Relaxed crystal structures

K2Ag2GeS4 (Fddd), relaxed in r2SCAN+rVV10:
{"group": "Fddd", "origin": 2, "cell": {"a": 6.335, "b": 13.166, "c": 20.875}, "sites": [["K", "16g", 0.125, 0.125, 0.3123], ["Ag", "16g", 0.125, 0.125, 0.5503], ["Ge", "8a", 0.125, 0.125, 0.125], ["S", "32h", 0.0667, 0.2709, 0.4362]]}

CsAg2BiS3 (P21/c), relaxed in r2SCAN+rVV10:
{"group": "P2_1/c", "cell": {"a": 13.335, "b": 8.1, "c": 6.882, "beta": 99.57}, "sites": [["Cs", "4e", 0.1765, 0.1185, 0.318], ["Ag", "4e", 0.0861, 0.7468, 0.5308], ["Ag", "4e", 0.2646, 0.6419, 0.3505], ["Bi", "4e", 0.4972, 0.1296, 0.7538], ["S", "4e", 0.0866, 0.5443, 0.2771], ["S", "4e", 0.3759, 0.6378, 0.0482], ["S", "4e", 0.3783, 0.1243, 0.0446]]}

CsAg2InS3 (P21/c), relaxed in r2SCAN+rVV10:
{"group": "P2_1/c", "cell": {"a": 13.28, "b": 7.798, "c": 6.565, "beta": 99.62}, "sites": [["Cs", "4e", 0.1837, 0.1184, 0.3195], ["Ag", "4e", 0.081, 0.7473, 0.5312], ["Ag", "4e", 0.2647, 0.6443, 0.3593], ["In", "4e", 0.4972, 0.1273, 0.7541], ["S", "4e", 0.0878, 0.5289, 0.2795], ["S", "4e", 0.3886, 0.6329, 0.0406], ["S", "4e", 0.3891, 0.12, 0.0473]]}

BaAg2PbS3 (P21/c), relaxed in r2SCAN+rVV10:
{"group": "P2_1/c", "cell": {"a": 12.118, "b": 8.081, "c": 7.189, "beta": 93.47}, "sites": [["Ba", "4e", 0.1915, 0.0903, 0.3919], ["Ag", "4e", 0.0664, 0.7197, 0.5415], ["Ag", "4e", 0.2644, 0.6162, 0.3787], ["Pb", "4e", 0.4914, 0.1215, 0.7515], ["S", "4e", 0.0619, 0.5512, 0.2607], ["S", "4e", 0.3612, 0.6458, 0.0567], ["S", "4e", 0.3427, 0.1411, 0.0726]]}
